Relaxed point defects in BaTiO3 (P4mm)

Each is one defect in a periodic cell, named by the atoms that it adds and removes. Nearby atoms may have rearranged, and its site needn't be the most stable one. Unless it was free, the lattice is the bulk crystal's, which may come from another functional.

One interstitial Cl atom (Ba12ClO36Ti12, charge -1), loosely relaxed in r2SCAN:
61
Lattice="-3.9722 -7.9444 -4.113 3.9722 -7.9444 4.113 -7.9444 3.9722 4.113" pbc="T T T"
Ti -5.958 -6.074 -2.198
O -3.948 -6.028 -2.172
Ba -4.14 -4.01 -0.157
O -2.014 -1.954 -0.199
Ba -4.1 -8.095 -0.106
Ba -7.902 -4.05 -0.104
O -1.986 -9.905 0.013
Cl -1.988 -6.22 -0.029
O -5.957 -2.041 0.037
Ba -3.756 -11.929 0.092
O -6.034 -9.807 0.1
O -5.928 -6.037 0.069
O -2.005 -3.994 1.108
Ti -9.957 -2.041 1.708
Ti -6.004 -9.996 1.922
Ti -2.001 -9.866 1.921
Ti -9.909 -5.988 1.903
O -9.966 -4.051 1.898
O -7.958 -2.051 1.936
Ti -5.99 -2.045 1.881
O -1.986 -11.991 2.049
O -4.002 -9.974 2.036
O -0.009 -10.006 1.991
O 1.889 -7.929 2.044
O -7.981 -6.003 2.012
Ti -5.916 -6.03 1.986
O -6.005 -4.014 2.046
O -3.956 -2.128 2.049
O -0.08 -2.108 2.045
O -2.005 -0.007 2.029
Ti 1.937 -10.04 2.081
O -1.977 -8.066 2.128
O -5.947 -7.957 2.083
O -3.931 -5.889 2.131
Ti -2.021 -2.377 2.094
O -5.923 -0.098 2.052
O -3.988 1.933 2.071
O -0.061 -5.864 2.153
Ti -1.994 -5.575 2.302
O -2.003 -3.953 3.25
O -5.969 -9.983 4.018
Ba -7.982 -7.966 4.028
Ba -3.96 -7.958 4.01
Ba -7.853 -4.133 4.048
Ba -3.976 -0.056 4.032
Ba -7.835 -0.018 3.961
Ba 0.004 -8.019 4.079
Ba 3.887 -8.047 4.052
O -5.98 -6.037 4.077
O 1.969 -6.02 4.147
O -5.969 1.929 4.124
O -1.976 -6.138 4.221
Ba -4.215 -4.001 4.21
O -6.029 -2.006 4.197
O -5.965 -8.04 6.078
O -3.967 -6.016 6.13
Ti -1.985 -5.981 6.065
Ti -6.031 -2.008 6.079
O -2.013 -4.025 6.158
O -4.012 -2.015 6.19
O -5.952 -0.018 6.162

One interstitial Cl atom (Ba12ClO36Ti12, charge +1), loosely relaxed in r2SCAN:
61
Lattice="-3.9722 -7.9444 -4.113 3.9722 -7.9444 4.113 -7.9444 3.9722 4.113" pbc="T T T"
Ti -6.022 -5.887 -2.183
O -2.001 -11.815 -2.038
O -3.972 -9.868 -2.046
O -1.91 -7.885 -1.881
O -1.909 -3.99 -1.869
O -4.118 -5.946 -1.817
Ti -1.726 -5.978 -1.593
Ba -0.19 -11.621 -0.167
Ba -4.018 -7.92 -0.012
Ba -7.942 -3.966 -0.044
Ba -4.015 -3.942 0.001
O -1.956 -13.872 0.09
O -2.023 -9.831 0.089
Ba 0.074 -7.982 0.088
O -9.947 -5.869 0.071
O -5.998 -5.914 0.087
Ba 0.061 -3.911 0.079
O -5.989 -1.976 0.119
O -2.051 -2.039 0.12
O -1.935 -5.959 0.194
Ti -6.059 -9.88 1.846
Ti -9.976 -5.868 1.943
Ti -6 -5.933 1.915
O -3.956 -9.893 1.977
Ti -2.096 -9.868 1.958
O -6.002 -7.896 2.001
O -7.952 -5.87 2.044
Ti -5.898 -1.959 1.967
Ti -2.023 -1.925 2.008
O -2.032 -11.887 2.069
O 0.025 -9.961 2.091
O -7.919 -9.903 2.084
O -1.969 -7.941 2.139
O 1.974 -7.928 2.089
O -3.961 -5.952 2.103
O 0.035 -5.936 2.138
O -5.959 -3.954 2.12
O -1.985 -4.003 2.13
O -3.996 -1.997 2.112
O -5.953 -0.002 2.097
O -2.044 -0.023 2.064
O -4 2 2.071
Ti -2.039 -5.905 2.178
O -7.896 -1.975 2.211
O -5.636 -9.933 3.749
Ba 3.782 -8.205 3.947
Ba -3.988 -7.923 4.098
Ba -0.009 -7.947 4.087
O -1.984 -5.972 4.144
Ba -4.036 -3.973 4.098
Ba -0.012 -3.924 4.075
O -2.012 -1.97 4.082
Ba -4.021 0.053 4.066
O -5.974 -6.013 4.231
O -5.953 -1.956 4.257
Cl -6.949 -9.899 4.831
Ti -6.034 -6.075 6.084
Ti -2.014 -5.913 6.071
O -2.022 -4.003 6.089
Ti -6.007 -2.001 6.099
O -3.95 -6.004 6.156

One interstitial Cl atom (Ba12ClO36Ti12, atomic moments summing to 0.9 μB), loosely relaxed in r2SCAN:
61
Lattice="-3.9722 -7.9444 -4.113 3.9722 -7.9444 4.113 -7.9444 3.9722 4.113" pbc="T T T"
Ti -5.953 -6.05 -2.199
O -3.954 -6.035 -2.167
Ba -4.077 -8.074 -0.088
Ba -7.909 -4.048 -0.111
Ba -4.133 -4.008 -0.14
O -2.009 -1.987 -0.149
O -1.983 -9.903 0.033
Cl -1.97 -6.182 -0.038
O -5.959 -2.035 0.034
Ba -3.776 -11.92 0.073
O -6.015 -9.828 0.069
O -5.936 -6.039 0.066
O -1.998 -4.005 1.232
Ti -9.964 -2.058 1.698
Ti -6.007 -9.992 1.911
Ti -2.009 -9.851 1.931
Ti -9.914 -5.985 1.904
O -9.958 -4.043 1.903
O -7.958 -2.048 1.931
Ti -6.01 -2.042 1.881
O -1.984 -12.001 2.048
O -3.993 -9.968 2.035
O -0.014 -9.994 2.014
O -7.977 -6.001 2.017
Ti -5.936 -6.035 1.977
O -5.992 -4.011 2.043
O -3.954 -2.1 2.042
O -0.063 -2.081 2.036
O -2.002 -0.055 2.025
Ti 1.936 -10.05 2.076
O -5.955 -7.966 2.072
O -1.983 -8.018 2.134
O 1.906 -7.942 2.055
O -3.932 -5.927 2.124
Ti -2.024 -2.201 2.057
O -5.933 -0.083 2.055
O -3.988 1.926 2.061
O -0.061 -5.904 2.158
Ti -1.996 -5.762 2.333
O -2.011 -3.954 3.088
O -5.977 -9.989 4.009
Ba -7.982 -7.964 4.031
Ba -3.986 -7.97 4.035
Ba 3.898 -8.037 4.037
Ba -3.989 -0.054 4.039
Ba -7.829 -0.016 3.976
Ba 0.009 -8.021 4.09
O -5.982 -6.031 4.098
Ba -7.861 -4.122 4.052
O -5.964 1.939 4.115
O -1.987 -6.128 4.209
O 1.972 -6.02 4.156
Ba -4.198 -4.008 4.191
O -6.03 -2.015 4.2
O -5.974 -8.034 6.083
O -3.964 -6.014 6.142
Ti -1.985 -5.992 6.099
O -2.005 -4.028 6.123
Ti -6.021 -2.018 6.072
O -4.005 -2.018 6.172
O -5.962 -0.016 6.164

One interstitial K atom (Ba12KO36Ti12, charge +1), loosely relaxed in r2SCAN:
61
Lattice="-3.9722 -7.9444 -4.113 3.9722 -7.9444 4.113 -7.9444 3.9722 4.113" pbc="T T T"
K -4.076 -7.936 -2.532
Ti -2.023 -9.973 -2.078
Ti -2.006 -5.945 -2.067
O -1.949 -11.966 -1.99
O -7.971 -5.937 -1.99
Ti -6.061 -5.908 -2.028
O -1.951 -3.945 -1.994
O -3.885 -10.126 -1.816
O -1.838 -7.934 -1.838
O -3.916 -5.764 -1.78
Ba -0.038 -12.023 -0.012
Ba -0.032 -7.954 0.002
Ba -8.041 -3.964 0.004
Ba -3.988 -3.951 0.036
Ba -0.042 -3.889 -0.01
O -5.923 -9.925 0.055
O -5.993 -5.946 0.141
O -5.966 -1.998 0.11
O -1.949 -9.978 0.173
O -10.019 -5.894 0.187
O -1.936 -5.93 0.156
O -1.893 -1.887 0.208
O -1.893 -14.022 0.255
Ba -3.935 -7.905 0.296
Ti -5.94 -9.898 1.856
Ti -1.995 -9.951 2.003
Ti -6.06 -5.954 1.982
Ti -1.993 -5.933 1.996
Ti -6.04 -1.997 1.955
O 0.019 -9.998 2.126
O -3.974 -9.928 2.114
O -5.943 -7.974 2.106
O -1.949 -7.976 2.128
O -7.934 -6.013 2.125
O -3.944 -5.967 2.126
O 0.036 -5.938 2.111
O -6.004 -3.98 2.118
O -2.001 -3.984 2.14
O -3.991 -2.054 2.116
Ti -2.116 -1.992 2.055
O -7.927 -1.929 2.098
O -5.908 0.002 2.075
O -2.037 -11.931 2.167
O -2.25 -0.023 2.331
Ba -4.014 -4.008 3.956
Ba -3.997 -7.991 4.078
Ba 0.062 -7.977 4.081
O -1.921 -6.018 4.134
Ba 0.035 -4.011 4.115
O -6.015 -1.943 4.141
Ba -4.052 0.031 4.126
O -6.016 -6.025 4.15
O -6.059 -10.012 4.308
Ti -1.956 -6.052 5.943
O -3.94 -6.072 6.012
Ti -6.052 -6.045 5.966
O -6.051 -3.99 6.045
O -1.889 -3.984 6.044
Ti -6.047 -1.945 5.952
O -3.955 -1.921 6.037
Ba -3.963 -4.006 7.298
